Relaxed structures: I41md NbAs(101) on P-6m2 GaSe(0001)

4 cells of NbAs(101) on 7 of GaSe(0001), with [11-1] along [1-100]; the film is strained by +3.7% and −2.1% in the plane and −0.1% along its normal. The learned potential PET-MAD placed the film on the substrate, for up to three pairs of terminations. DFT then relaxed up to 6 Å on each side of the interface, with the rest of the substrate held and the rest of the film rigid, and the same atoms of each slab alone.

The strained slab of I41md NbAs(101) alone (32 As and 32 Nb atoms), relaxed in r2SCAN+rVV10:
64
Lattice="0 6.5122 0 -13.1593 -3.2561 0 0 0 25.6" pbc="T T F"
As -10.595 0.709 6.608
As -7.306 1.523 6.607
As -4.016 2.337 6.607
As -0.726 3.151 6.608
Nb -11.786 -1.501 7.207
Nb -8.496 -0.687 7.207
Nb -5.206 0.127 7.207
Nb -1.916 0.941 7.207
Nb -12.599 1.706 7.937
Nb -9.309 2.52 7.937
Nb -6.02 3.334 7.937
Nb -2.73 4.148 7.937
As -9.989 -1.676 9.025
As -6.699 -0.862 9.025
As -3.409 -0.048 9.025
As -0.119 0.766 9.025
As -10.845 1.653 9.875
As -7.556 2.467 9.875
As -4.266 3.281 9.875
As -0.976 4.095 9.875
Nb -11.998 -0.65 10.382
Nb -8.708 0.164 10.382
Nb -5.418 0.978 10.382
Nb -2.128 1.792 10.382
Nb -12.859 2.677 11.233
Nb -9.57 3.491 11.233
Nb -6.28 4.305 11.233
Nb -2.99 5.119 11.233
As -10.234 -0.698 12.323
As -6.944 0.117 12.323
As -3.654 0.931 12.323
As -0.365 1.745 12.323
As -11.096 2.619 13.177
As -7.806 3.433 13.177
As -4.517 4.247 13.177
As -1.227 5.061 13.177
Nb -12.253 0.329 13.693
Nb -8.963 1.143 13.693
Nb -5.673 1.957 13.693
Nb -2.384 2.771 13.693
Nb -13.107 -2.876 14.557
Nb -9.817 -2.062 14.557
Nb -6.527 -1.248 14.557
Nb -3.237 -0.434 14.557
As -10.507 0.279 15.589
As -7.218 1.093 15.589
As -3.928 1.907 15.589
As -0.638 2.721 15.589
As -11.333 3.582 16.554
As -8.043 4.396 16.554
As -4.754 5.21 16.554
As -1.464 6.024 16.554
Nb -12.506 1.228 17.04
Nb -9.216 2.042 17.04
Nb -5.926 2.856 17.04
Nb -2.636 3.67 17.04
Nb -10.086 -0.938 17.725
Nb -6.796 -0.124 17.725
Nb -3.506 0.69 17.725
Nb -0.216 1.504 17.725
As -10.824 1.072 19.016
As -7.534 1.886 19.016
As -4.244 2.7 19.016
As -0.954 3.514 19.016

The interface (32 As, 56 Ga, 32 Nb and 56 Se atoms), relaxed in r2SCAN+rVV10:
176
Lattice="0 6.5122 0 -13.1593 -3.2561 0 0 0 57.6" pbc="T T F"
Se -11.281 -2.167 6.975
Se -9.401 1.089 6.975
Se -5.641 1.089 6.975
Se -1.881 1.089 6.975
Se -7.521 4.345 6.975
Se -3.761 4.345 6.975
Se -0.001 4.345 6.975
Ga -11.282 0.003 8.137
Ga -7.522 0.003 8.137
Ga -3.762 0.003 8.137
Ga -0.002 0.003 8.137
Ga -9.402 3.259 8.137
Ga -5.642 3.259 8.137
Ga -1.882 3.259 8.137
Ga -11.278 0 10.578
Ga -7.519 0 10.578
Ga -3.759 0 10.578
Ga 0.001 0 10.578
Ga -9.399 3.256 10.578
Ga -5.639 3.256 10.578
Ga -1.879 3.256 10.578
Se -11.279 -2.171 11.739
Se -9.399 1.085 11.739
Se -5.64 1.085 11.739
Se -1.88 1.085 11.739
Se -7.52 4.341 11.739
Se -3.76 4.341 11.739
Se 0 4.341 11.739
Se -11.279 0 15.006
Se -7.52 0 15.006
Se -3.76 0 15.006
Se 0 0 15.006
Se -9.399 3.256 15.006
Se -5.64 3.256 15.006
Se -1.88 3.256 15.006
Ga -9.399 -1.085 16.163
Ga -5.64 -1.085 16.163
Ga -11.279 2.171 16.163
Ga -7.52 2.171 16.163
Ga -3.76 2.171 16.163
Ga 0 2.171 16.163
Ga -1.88 5.427 16.163
Ga -9.399 -1.085 18.594
Ga -5.64 -1.085 18.594
Ga -11.279 2.171 18.594
Ga -7.52 2.171 18.594
Ga -3.76 2.171 18.594
Ga 0 2.171 18.594
Ga -1.88 5.427 18.594
Se -11.279 0 19.752
Se -7.52 0 19.752
Se -3.76 0 19.752
Se 0 0 19.752
Se -9.399 3.256 19.752
Se -5.64 3.256 19.752
Se -1.88 3.256 19.752
Se -11.279 -2.171 23.019
Se -9.399 1.085 23.019
Se -5.64 1.085 23.019
Se -1.88 1.085 23.019
Se -7.52 4.341 23.019
Se -3.76 4.341 23.019
Se 0 4.341 23.019
Ga -11.279 0 24.177
Ga -7.52 0 24.177
Ga -3.76 0 24.177
Ga 0 0 24.177
Ga -9.399 3.256 24.177
Ga -5.64 3.256 24.177
Ga -1.88 3.256 24.177
Ga -11.279 0 26.609
Ga -7.52 0 26.609
Ga -3.76 0 26.609
Ga 0 0 26.609
Ga -9.399 3.256 26.609
Ga -5.64 3.256 26.609
Ga -1.88 3.256 26.609
Se -11.279 -2.171 27.767
Se -9.399 1.085 27.767
Se -5.64 1.085 27.767
Se -1.88 1.085 27.767
Se -7.52 4.341 27.767
Se -3.76 4.341 27.767
Se 0 4.341 27.767
Se -11.279 0 31.034
Se -7.52 0 31.034
Se -3.76 0 31.034
Se 0 0 31.034
Se -9.399 3.256 31.034
Se -5.64 3.256 31.034
Se -1.88 3.256 31.034
Ga -9.404 -1.104 32.168
Ga -5.636 -1.101 32.166
Ga -11.273 2.185 32.179
Ga -7.524 2.2 32.209
Ga -3.781 2.178 32.235
Ga -0.006 2.156 32.199
Ga -1.866 5.426 32.15
Ga -1.828 5.392 34.547
Ga -9.415 -1.085 34.582
Ga -5.621 -1.126 34.576
Ga -11.253 2.212 34.608
Ga -0.015 2.166 34.649
Ga -3.781 2.21 34.732
Ga -7.513 2.29 34.665
Se -7.507 0.038 35.605
Se -3.707 -0.084 35.714
Se -11.267 0.039 35.703
Se -13.153 3.2 35.826
Se -1.87 3.305 35.819
Se -9.44 3.299 35.91
Se -5.698 3.354 35.993
As -5.441 0.337 38.39
As -2.089 1.196 38.389
As -11.9 -1.344 38.459
As -8.626 -0.564 38.455
Nb -9.781 3.687 38.73
Nb -0.001 6.228 38.739
Nb -6.453 4.503 38.779
Nb -3.282 5.468 38.825
Nb -10.623 0.522 39.645
Nb -0.765 2.976 39.642
Nb -7.392 1.331 39.676
Nb -4.098 2.134 39.658
As -11.341 2.861 40.636
As -8.046 3.674 40.658
As -4.751 4.475 40.681
As -1.462 5.309 40.651
As -12.191 -0.322 41.578
As -8.914 0.48 41.6
As -5.623 1.295 41.589
As -2.321 2.122 41.57
Nb -3.476 -0.186 42.043
Nb -0.188 0.632 42.046
Nb -10.062 -1.819 42.053
Nb -6.77 -1.007 42.057
Nb -10.928 1.529 42.901
Nb -7.637 2.336 42.906
Nb -4.342 3.147 42.908
Nb -1.052 3.97 42.898
As -11.589 -2.665 43.991
As -8.299 -1.851 43.991
As -5.009 -1.037 43.991
As -1.719 -0.223 43.991
As -12.451 0.652 44.844
As -9.161 1.466 44.844
As -5.871 2.28 44.844
As -2.581 3.094 44.844
Nb -10.318 -0.825 45.36
Nb -7.028 -0.011 45.36
Nb -3.738 0.803 45.36
Nb -0.448 1.617 45.36
Nb -11.172 2.483 46.224
Nb -7.882 3.297 46.224
Nb -4.592 4.111 46.224
Nb -1.302 4.925 46.224
As -11.862 -1.688 47.257
As -8.572 -0.874 47.257
As -5.282 -0.06 47.257
As -1.992 0.754 47.257
As -12.688 1.615 48.221
As -9.398 2.429 48.221
As -6.108 3.243 48.221
As -2.819 4.057 48.221
Nb -10.571 0.074 48.708
Nb -7.281 0.888 48.708
Nb -3.991 1.702 48.708
Nb -0.701 2.516 48.708
Nb -11.441 3.607 49.393
Nb -8.151 4.42 49.393
Nb -4.861 5.234 49.393
Nb -1.571 6.049 49.393
As -12.178 -0.896 50.684
As -8.889 -0.082 50.684
As -5.599 0.732 50.684
As -2.309 1.546 50.684

The interface (32 As, 56 Ga, 32 Nb and 56 Se atoms), relaxed in r2SCAN+rVV10:
176
Lattice="0 6.5122 0 -13.1593 -3.2561 0 0 0 57.6" pbc="T T F"
Se -11.28 0.003 7.042
Se -7.521 0.003 7.042
Se -3.761 0.003 7.042
Se -0.001 0.003 7.042
Se -9.4 3.259 7.042
Se -5.641 3.259 7.042
Se -1.881 3.259 7.042
Ga -9.402 -1.083 8.204
Ga -5.642 -1.083 8.204
Ga -11.281 2.173 8.204
Ga -7.522 2.173 8.204
Ga -3.762 2.173 8.204
Ga -0.002 2.173 8.204
Ga -1.882 5.429 8.204
Ga -9.398 -1.086 10.644
Ga -5.639 -1.085 10.644
Ga -11.278 2.171 10.644
Ga -7.519 2.171 10.644
Ga -3.759 2.171 10.644
Ga 0.001 2.171 10.644
Ga -1.879 5.427 10.644
Se -11.279 0 11.805
Se -7.52 0 11.805
Se -3.76 0 11.805
Se 0 0 11.805
Se -9.399 3.256 11.805
Se -5.64 3.256 11.805
Se -1.88 3.256 11.805
Se -11.279 -2.171 15.072
Se -9.399 1.085 15.072
Se -5.64 1.085 15.072
Se -1.88 1.085 15.072
Se -7.52 4.341 15.072
Se -3.76 4.341 15.072
Se 0 4.341 15.072
Ga -11.279 0 16.23
Ga -7.52 0 16.23
Ga -3.76 0 16.23
Ga 0 0 16.23
Ga -9.399 3.256 16.23
Ga -5.64 3.256 16.23
Ga -1.88 3.256 16.23
Ga -11.279 0 18.662
Ga -7.52 0 18.662
Ga -3.76 0 18.662
Ga 0 0 18.662
Ga -9.399 3.256 18.662
Ga -5.64 3.256 18.662
Ga -1.88 3.256 18.662
Se -11.279 -2.171 19.82
Se -9.399 1.085 19.82
Se -5.64 1.085 19.82
Se -1.88 1.085 19.82
Se -7.52 4.341 19.82
Se -3.76 4.341 19.82
Se 0 4.341 19.82
Se -11.279 0 23.087
Se -7.52 0 23.087
Se -3.76 0 23.087
Se 0 0 23.087
Se -9.399 3.256 23.087
Se -5.64 3.256 23.087
Se -1.88 3.256 23.087
Ga -9.399 -1.085 24.244
Ga -5.64 -1.085 24.244
Ga -11.279 2.171 24.244
Ga -7.52 2.171 24.244
Ga -3.76 2.171 24.244
Ga 0 2.171 24.244
Ga -1.88 5.427 24.244
Ga -9.399 -1.085 26.676
Ga -5.64 -1.085 26.676
Ga -11.279 2.171 26.676
Ga -7.52 2.171 26.676
Ga -3.76 2.171 26.676
Ga 0 2.171 26.676
Ga -1.88 5.427 26.676
Se -11.279 0 27.833
Se -7.52 0 27.833
Se -3.76 0 27.833
Se 0 0 27.833
Se -9.399 3.256 27.833
Se -5.64 3.256 27.833
Se -1.88 3.256 27.833
Se -11.279 -2.171 31.1
Se -9.399 1.085 31.1
Se -5.64 1.085 31.1
Se -1.88 1.085 31.1
Se -7.52 4.341 31.1
Se -3.76 4.341 31.1
Se 0 4.341 31.1
Ga -11.282 -0.004 32.249
Ga -7.519 -0.005 32.24
Ga -3.756 -0.002 32.247
Ga 0.001 0.006 32.252
Ga -9.4 3.264 32.253
Ga -5.638 3.259 32.261
Ga -1.879 3.255 32.263
Ga -13.14 -3.235 34.682
Ga -11.275 0.001 34.673
Ga -7.5 -0.016 34.657
Ga -3.731 -0.014 34.673
Ga -9.385 3.288 34.683
Ga -5.624 3.266 34.699
Ga -1.871 3.258 34.7
Se -13.139 1.11 35.823
Se -9.379 1.093 35.776
Se -5.623 1.062 35.802
Se -11.267 -2.154 35.864
Se -1.87 1.079 35.851
Se -3.743 4.348 35.862
Se -7.505 4.353 35.864
As -4.019 1.826 38.746
As -10.617 0.171 38.778
As -7.318 1.014 38.76
As -0.736 2.61 38.763
As -4.891 5.13 39.524
As -1.596 5.942 39.516
As -11.461 3.493 39.554
As -8.176 4.308 39.56
Nb -12.616 1.217 40.077
Nb -9.33 2.028 40.081
Nb -6.03 2.845 40.07
Nb -2.736 3.66 40.066
Nb -10.184 -1.186 40.85
Nb -6.895 -0.361 40.832
Nb -3.604 0.451 40.822
Nb -0.315 1.255 40.84
As -10.848 1.144 42.017
As -7.552 1.959 42.015
As -4.262 2.772 42.01
As -0.978 3.584 42.012
As -5.13 -0.41 42.847
As -1.845 0.402 42.849
As -11.713 -2.04 42.858
As -8.418 -1.224 42.856
Nb -12.866 2.17 43.375
Nb -9.573 2.984 43.375
Nb -6.28 3.799 43.375
Nb -2.993 4.613 43.374
Nb -10.432 -0.213 44.226
Nb -7.142 0.601 44.226
Nb -3.853 1.415 44.226
Nb -0.563 2.229 44.226
As -11.096 2.115 45.318
As -7.807 2.929 45.318
As -4.517 3.744 45.318
As -1.227 4.558 45.318
As -11.976 -1.001 46.18
As -8.687 -0.187 46.18
As -5.397 0.627 46.18
As -2.107 1.441 46.18
Nb -13.127 3.203 46.586
Nb -9.838 4.017 46.586
Nb -6.548 4.831 46.586
Nb -3.258 5.645 46.586
Nb -10.692 0.78 47.601
Nb -7.402 1.594 47.601
Nb -4.113 2.408 47.601
Nb -0.823 3.222 47.601
As -11.374 3.163 48.43
As -8.085 3.977 48.43
As -4.795 4.791 48.43
As -1.505 5.605 48.43
As -12.215 -0.081 49.682
As -8.925 0.733 49.682
As -5.635 1.547 49.682
As -2.346 2.361 49.682
Nb -10.031 -1.745 49.937
Nb -6.742 -0.931 49.937
Nb -3.452 -0.117 49.937
Nb -0.162 0.697 49.937
Nb -11.041 2.167 50.637
Nb -7.751 2.981 50.637
Nb -4.461 3.795 50.637
Nb -1.172 4.609 50.637

The strained slab of I41md NbAs(101) alone (32 As and 32 Nb atoms), relaxed in r2SCAN+rVV10:
64
Lattice="0 6.5122 0 -13.1593 -3.2561 0 0 0 25.6" pbc="T T F"
As -10.56 0.14 6.872
As -7.271 0.954 6.872
As -3.98 1.768 6.872
As -0.691 2.582 6.872
As -11.438 3.473 7.691
As -8.148 4.287 7.692
As -4.858 5.101 7.691
As -1.569 5.915 7.691
Nb -12.594 1.197 8.212
Nb -9.304 2.011 8.211
Nb -6.014 2.825 8.211
Nb -2.725 3.639 8.211
Nb -10.166 -1.189 8.988
Nb -6.876 -0.374 8.988
Nb -3.587 0.44 8.988
Nb -0.297 1.253 8.988
As -10.828 1.129 10.151
As -7.538 1.943 10.151
As -4.248 2.757 10.151
As -0.959 3.571 10.151
As -11.693 -2.055 10.996
As -8.403 -1.241 10.996
As -5.114 -0.427 10.996
As -1.824 0.387 10.996
Nb -12.844 2.153 11.514
Nb -9.554 2.967 11.514
Nb -6.265 3.781 11.514
Nb -2.975 4.595 11.514
Nb -10.414 -0.227 12.366
Nb -7.124 0.587 12.366
Nb -3.835 1.401 12.366
Nb -0.545 2.215 12.366
As -11.079 2.101 13.458
As -7.789 2.915 13.458
As -4.499 3.729 13.458
As -1.209 4.543 13.458
As -11.959 -1.016 14.32
As -8.669 -0.202 14.32
As -5.379 0.613 14.32
As -2.089 1.427 14.32
Nb -13.109 3.188 14.726
Nb -9.82 4.002 14.726
Nb -6.53 4.816 14.726
Nb -3.24 5.63 14.726
Nb -10.674 0.766 15.741
Nb -7.384 1.58 15.741
Nb -4.095 2.394 15.741
Nb -0.805 3.208 15.741
As -11.357 3.148 16.57
As -8.067 3.962 16.57
As -4.777 4.776 16.57
As -1.487 5.59 16.57
As -12.197 -0.096 17.822
As -8.907 0.718 17.822
As -5.618 1.532 17.822
As -2.328 2.346 17.822
Nb -10.014 -1.76 18.076
Nb -6.724 -0.946 18.076
Nb -3.434 -0.131 18.076
Nb -0.144 0.683 18.076
Nb -11.023 2.152 18.777
Nb -7.733 2.966 18.777
Nb -4.443 3.78 18.777
Nb -1.154 4.594 18.777
